Relaxed structures: I4/mmm In(101) on Im-3m Fe(110)

5 cells of In(101) on 8 of Fe(110), with [1-3-1] along [001]; the film is strained by −0.4% and −2.8% in the plane and +2.9% along its normal. The learned potential PET-MAD placed the film on the substrate, for up to three pairs of terminations. DFT then relaxed up to 6 Å on each side of the interface, with the rest of the substrate held and the rest of the film rigid, and the same atoms of each slab alone.

The interface (Fe48In25), relaxed in r2SCAN+rVV10:
73
Lattice="-3.2966 -4.6621 0 4.9449 -6.9932 0 0 0 38.4" pbc="T T F"
Fe 1.648 -8.159 7.438
Fe -1.648 -5.828 7.438
Fe 0.824 -5.828 7.438
Fe 3.297 -5.828 7.438
Fe -2.472 -3.497 7.438
Fe 0 -3.497 7.438
Fe 2.473 -3.497 7.438
Fe -0.824 -1.165 7.438
Fe 0.824 -9.324 9.457
Fe 0 -6.993 9.457
Fe 2.472 -6.993 9.457
Fe -0.824 -4.662 9.457
Fe 1.648 -4.662 9.457
Fe -1.648 -2.331 9.457
Fe 0.824 -2.331 9.457
Fe 0 0 9.457
Fe 1.648 -8.159 11.476
Fe -1.648 -5.828 11.476
Fe 0.824 -5.828 11.476
Fe 3.297 -5.828 11.476
Fe -2.472 -3.497 11.476
Fe 0 -3.497 11.476
Fe 2.472 -3.497 11.476
Fe -0.824 -1.166 11.476
Fe 0.822 -9.328 13.493
Fe 3.294 -9.322 13.492
Fe 0.001 -6.991 13.482
Fe 2.476 -6.99 13.494
Fe -3.294 -4.663 13.493
Fe -0.822 -4.657 13.494
Fe 1.647 -4.664 13.486
Fe 0.821 -2.334 13.491
Fe 2.474 -10.485 15.504
Fe 1.653 -8.152 15.501
Fe -1.645 -5.82 15.5
Fe 0.84 -5.808 15.494
Fe 3.296 -5.832 15.538
Fe -0.005 -3.497 15.534
Fe 2.454 -3.519 15.475
Fe -0.82 -1.162 15.504
Fe -0.032 -7.031 17.349
Fe 0.879 -9.252 17.538
Fe 4.898 -6.933 17.525
Fe -1.58 -2.363 17.51
Fe 0.871 -2.256 17.531
Fe 2.414 -7.018 17.591
Fe -0.83 -4.722 17.595
Fe 1.67 -4.629 17.62
In 0.396 -6.443 19.832
In 3.31 -5.592 19.838
In 0.237 -3.412 19.835
In 2.561 -8.627 19.954
In -2.384 -5.131 19.96
In 0.177 -6.726 22.773
In 3.145 -5.291 22.764
In 0.532 -3.444 22.767
In 2.835 -8.58 22.872
In -2.452 -4.83 22.881
In 1.632 -10.355 25.555
In 1.962 -7.092 25.555
In -0.676 -5.227 25.555
In 2.291 -3.828 25.555
In -0.346 -1.963 25.555
In 0.85 -8.649 28.258
In 3.817 -7.25 28.258
In -1.787 -6.784 28.258
In 1.18 -5.385 28.258
In -1.458 -3.52 28.258
In 2.721 -8.777 31.005
In 0.084 -6.912 31.005
In 3.05 -5.513 31.005
In -2.554 -5.047 31.005
In 0.413 -3.649 31.005

The strained slab of I4/mmm In(101) alone (In25), relaxed in r2SCAN+rVV10:
25
Lattice="-3.2966 -4.6621 0 4.9449 -6.9932 0 0 0 24" pbc="T T F"
In 1.004 -8.164 6.529
In 3.971 -6.766 6.529
In -1.633 -6.3 6.529
In 1.333 -4.901 6.529
In -1.304 -3.036 6.529
In 2.826 -8.399 9.242
In 0.189 -6.534 9.242
In 3.156 -5.135 9.242
In -2.448 -4.669 9.242
In 0.519 -3.27 9.242
In 1.725 -9.986 11.994
In 2.055 -6.722 11.994
In -0.582 -4.857 11.994
In 2.385 -3.459 11.994
In -0.253 -1.594 11.994
In 0.943 -8.279 14.697
In 3.91 -6.88 14.697
In -1.694 -6.414 14.697
In 1.273 -5.016 14.697
In -1.364 -3.151 14.697
In 2.814 -8.407 17.444
In 0.177 -6.543 17.444
In 3.144 -5.144 17.444
In -2.46 -4.678 17.444
In 0.506 -3.279 17.444
